Relaxed structures: Cmc21 Bi2GeO5(100) on Pm-3m TlCl(110)

2 cells of Bi2GeO5(100) on 3 of TlCl(110), with [001] along [1-10]; the film is strained by +3.8% and +0.2% in the plane and −1.7% along its normal. The learned potential PET-MAD placed the film on the substrate, for up to three pairs of terminations. DFT then relaxed up to 6 Å on each side of the interface, with the rest of the substrate held and the rest of the film rigid, and the same atoms of each slab alone.

The interface (24 Bi, 21 Cl, 12 Ge, 60 O and 21 Tl atoms), relaxed in r2SCAN+rVV10:
138
Lattice="0 5.3686 0 -11.3886 0 0 0 0 56" pbc="T T F"
Cl -9.5 2.689 7.349
Cl -5.704 2.689 7.349
Cl -1.908 2.689 7.349
Tl -7.603 5.367 7.281
Tl -3.807 5.367 7.281
Tl -0.011 5.367 7.281
Cl -9.493 0 9.909
Cl -5.697 0 9.909
Cl -1.9 0 9.909
Tl -11.385 2.684 9.964
Tl -7.589 2.684 9.964
Tl -3.793 2.684 9.964
Tl -7.592 0 12.715
Tl -3.796 0 12.715
Tl 0 0 12.715
Cl -9.491 2.684 12.715
Cl -5.694 2.684 12.715
Cl -1.898 2.684 12.715
Cl -9.491 0 15.399
Cl -5.694 0 15.399
Cl -1.898 0 15.399
Tl -7.592 2.684 15.399
Tl -3.796 2.684 15.399
Tl 0 2.684 15.399
Tl -7.592 0 18.084
Tl -3.796 0 18.084
Tl 0 0 18.084
Cl -9.491 2.684 18.084
Cl -5.694 2.684 18.084
Cl -1.898 2.684 18.084
Tl -3.817 2.659 20.649
Cl -5.655 5.364 20.676
Tl -11.369 2.701 20.806
Cl -9.54 5.357 20.768
Tl -7.617 2.693 20.888
Cl -1.942 5.323 20.935
Cl -5.593 2.701 23.141
Tl -3.965 5.328 23.279
Cl -2.078 2.514 23.624
Tl -7.487 0.059 23.658
Tl -0.012 0.083 23.745
Cl -9.321 2.661 24.09
O -6.627 1.475 25.886
O -7.302 4.29 25.94
O -1.068 4.351 25.888
O -0.212 1.52 26.072
Bi -1.934 2.549 26.372
Bi -8.166 2.558 26.635
Bi -5.993 5.276 27.192
Bi -0.081 5.266 27.463
O -2.036 0.472 28.183
O -7.738 0.536 28.317
O -6.277 3.224 28.349
O -0.559 3.128 28.436
O -4.505 1.212 29.458
O -9.372 3.87 29.538
O -3.693 3.909 29.498
Ge -3.031 0.191 29.59
Ge -5.156 2.879 29.625
Ge -8.689 0.139 29.706
O -10.161 1.177 29.653
Ge -10.83 2.833 29.721
O -2.233 0.425 31.114
O -7.924 0.334 31.24
O -5.83 3.04 31.225
O -0.119 3.05 31.3
Bi -8.094 2.615 32.257
Bi -2.4 2.615 32.257
Bi -11.326 5.309 32.276
Bi -5.632 5.309 32.276
O -9.651 1.424 33.509
O -6.804 1.424 33.538
O -3.957 1.424 33.509
O -1.11 1.424 33.538
O -9.803 4.117 33.516
O -6.953 4.114 33.534
O -4.109 4.117 33.516
O -1.259 4.114 33.534
Bi -10.943 2.618 34.788
Bi -5.249 2.618 34.788
Bi -8.479 5.31 34.771
Bi -2.785 5.31 34.771
O -10.71 0.435 35.879
O -5.016 0.435 35.879
O -8.748 3.09 35.873
O -3.054 3.09 35.873
Ge -5.837 0.15 37.377
Ge -0.143 0.15 37.377
O -7.348 1.133 37.378
O -1.654 1.133 37.378
Ge -7.93 2.829 37.377
Ge -2.236 2.829 37.377
O -6.423 3.822 37.378
O -0.728 3.822 37.378
O -10.703 0.436 38.872
O -5.009 0.436 38.872
O -8.75 3.091 38.88
O -3.055 3.091 38.88
Bi -10.941 2.615 39.962
Bi -5.247 2.615 39.962
Bi -8.479 5.309 39.981
Bi -2.785 5.309 39.981
O -9.651 1.424 41.244
O -6.804 1.424 41.214
O -3.957 1.424 41.244
O -1.109 1.424 41.214
O -9.8 4.114 41.24
O -6.956 4.117 41.221
O -4.106 4.114 41.24
O -1.261 4.117 41.221
Bi -8.096 2.618 42.493
Bi -2.401 2.618 42.493
Bi -11.326 5.31 42.477
Bi -5.632 5.31 42.477
O -8.044 0.379 43.492
O -2.35 0.379 43.492
O -5.728 3.05 43.482
O -0.034 3.05 43.482
Ge -8.674 0.222 45.103
Ge -2.979 0.222 45.103
Ge -10.802 2.905 45.099
Ge -5.108 2.905 45.099
O -9.354 3.956 45.346
O -3.659 3.956 45.346
O -10.12 1.274 45.354
O -4.426 1.274 45.354
O -7.46 0.659 46.265
O -1.766 0.659 46.265
O -6.329 3.344 46.252
O -0.635 3.344 46.252
Bi -7.899 2.634 47.705
Bi -2.204 2.634 47.705
Bi -5.875 5.318 47.693
Bi -0.181 5.318 47.693
O -6.323 1.739 48.642
O -0.629 1.739 48.642
O -7.442 4.425 48.648
O -1.748 4.425 48.648

The strained slab of Cmc21 Bi2GeO5(100) alone (24 Bi, 12 Ge and 60 O atoms), relaxed in r2SCAN+rVV10:
96
Lattice="0 5.3686 0 -11.3886 0 0 0 0 35.84" pbc="T T F"
O -6.294 1.724 6.698
O -0.6 1.726 6.7
O -7.473 4.407 6.691
O -1.778 4.408 6.692
Bi -7.908 2.585 7.593
Bi -2.214 2.586 7.595
Bi -5.865 5.269 7.598
Bi -0.17 5.27 7.599
O -7.433 0.631 9.067
O -1.74 0.631 9.067
O -6.353 3.318 9.078
O -0.657 3.319 9.077
O -10.107 1.233 9.93
O -4.414 1.233 9.931
O -9.369 3.918 9.944
O -3.676 3.917 9.945
Ge -8.664 0.173 10.201
Ge -2.971 0.173 10.201
Ge -10.811 2.854 10.204
Ge -5.117 2.854 10.205
O -8.067 0.313 11.826
O -2.373 0.313 11.826
O -5.711 2.98 11.834
O -0.016 2.98 11.833
Bi -8.093 2.581 12.799
Bi -2.399 2.581 12.799
Bi -11.325 5.276 12.818
Bi -5.631 5.276 12.818
O -9.65 1.39 14.051
O -6.803 1.39 14.081
O -3.956 1.39 14.051
O -1.109 1.39 14.081
O -9.802 4.083 14.058
O -6.952 4.08 14.077
O -4.108 4.083 14.058
O -1.258 4.08 14.077
Bi -10.942 2.584 15.33
Bi -5.248 2.584 15.33
Bi -8.478 5.276 15.314
Bi -2.784 5.276 15.314
O -10.709 0.401 16.421
O -5.015 0.401 16.421
O -8.747 3.056 16.415
O -3.053 3.056 16.415
Ge -5.836 0.117 17.919
Ge -0.142 0.117 17.919
O -7.347 1.1 17.921
O -1.653 1.1 17.921
Ge -7.929 2.795 17.92
Ge -2.235 2.795 17.92
O -6.422 3.788 17.921
O -0.728 3.788 17.921
O -10.703 0.403 19.415
O -5.008 0.403 19.415
O -8.749 3.058 19.423
O -3.055 3.058 19.423
Bi -10.94 2.581 20.505
Bi -5.246 2.581 20.505
Bi -8.478 5.276 20.524
Bi -2.784 5.276 20.524
O -9.651 1.39 21.786
O -6.803 1.39 21.757
O -3.956 1.39 21.786
O -1.109 1.39 21.757
O -9.799 4.08 21.782
O -6.955 4.083 21.764
O -4.105 4.08 21.782
O -1.261 4.083 21.764
Bi -8.095 2.584 23.036
Bi -2.401 2.584 23.036
Bi -11.325 5.276 23.02
Bi -5.631 5.276 23.02
O -8.043 0.345 24.035
O -2.349 0.345 24.035
O -5.728 3.016 24.025
O -0.033 3.016 24.025
Ge -8.673 0.188 25.646
Ge -2.979 0.188 25.646
Ge -10.801 2.871 25.642
Ge -5.107 2.871 25.642
O -10.119 1.24 25.897
O -4.425 1.24 25.897
O -9.353 3.922 25.888
O -3.658 3.922 25.888
O -7.46 0.625 26.807
O -1.766 0.625 26.807
O -6.329 3.311 26.794
O -0.634 3.311 26.794
Bi -7.898 2.6 28.247
Bi -2.203 2.6 28.247
Bi -5.874 5.285 28.235
Bi -0.18 5.285 28.235
O -6.322 1.705 29.185
O -0.628 1.705 29.185
O -7.442 4.392 29.19
O -1.747 4.392 29.19
